Relaxed surfaces of SbSeLa2 (R-3m)

Miller indices refer to the conventional cell with roughly a = 4.5 Å, c = 22.0 Å. A slab's termination, or an adsorbate's site, needn't be the most stable one. Unless it was free, the lattice is the bulk crystal's, which may come from another functional.

A (10-14) slab (10 La, 5 Sb and 5 Se atoms), relaxed in r2SCAN:
20
Lattice="4.4953 0 0 0 8.9387 0 0 0 28.3952" pbc="T T F"
Sb 2.248 2.146 7.702
Se 2.248 6.643 7.839
La 0 4.437 7.95
La 0 8.826 8.066
La 2.248 2.118 11.043
Sb 0 4.417 11.05
La 2.248 6.726 10.996
Se 0 8.895 11.042
La 0 0.035 14.145
Se 2.248 2.209 14.198
Sb 2.248 6.678 14.198
La 0 4.382 14.25
Sb 0 0 17.346
La 2.248 2.299 17.352
Se 0 4.461 17.353
La 2.248 6.63 17.399
La 0 4.53 20.329
La 0 8.919 20.445
Se 2.248 6.713 20.556
Sb 2.248 2.271 20.693

A (10-17) slab (24 La, 12 Sb and 12 Se atoms), relaxed in r2SCAN:
48
Lattice="8.9907 0 0 -2.2477 11.6393 0 0 0 30.2442" pbc="T T F"
Se -0.001 6.494 7.921
La 6.888 4.546 8.523
La 2.104 4.55 8.525
Sb 4.493 2.442 8.878
Sb 0.003 2.331 8.961
La 2.287 0.337 9.904
La 6.704 0.35 9.92
Se 6.724 9.885 10.237
Se 2.265 9.872 10.264
La -0.003 7.776 10.667
La 4.496 7.866 10.942
Sb 6.73 5.576 11.45
Sb 2.259 5.578 11.453
La 4.494 3.345 12.123
La 0.001 3.345 12.166
Se 2.252 1.269 12.724
Se 6.738 1.272 12.737
La 2.238 10.818 13.297
La 6.753 10.803 13.252
Sb 0.001 8.574 13.83
Sb 4.495 8.604 13.924
La 2.241 6.393 14.581
La 6.749 6.388 14.574
Se 0 4.305 15.142
Se 4.495 4.296 15.102
La 2.254 2.208 15.664
La 6.737 2.213 15.671
Sb -2.247 11.637 16.32
Sb 4.495 0.026 16.414
La 0.009 9.422 16.947
La 4.485 9.437 16.992
Se 2.243 7.332 17.52
Se 6.748 7.329 17.508
La 0.002 5.256 18.121
La 4.494 5.256 18.078
Sb 2.236 3.023 18.792
Sb 6.756 3.025 18.795
La -0.001 0.735 19.302
La 4.498 0.825 19.577
Se -0.017 10.368 19.98
Se 4.514 10.355 20.007
La 2.208 8.264 20.34
La 6.782 8.251 20.324
Sb 4.492 6.27 21.283
Sb 0.002 6.159 21.367
La 2.391 4.051 21.719
La 6.598 4.055 21.721
Se 4.497 2.107 22.323
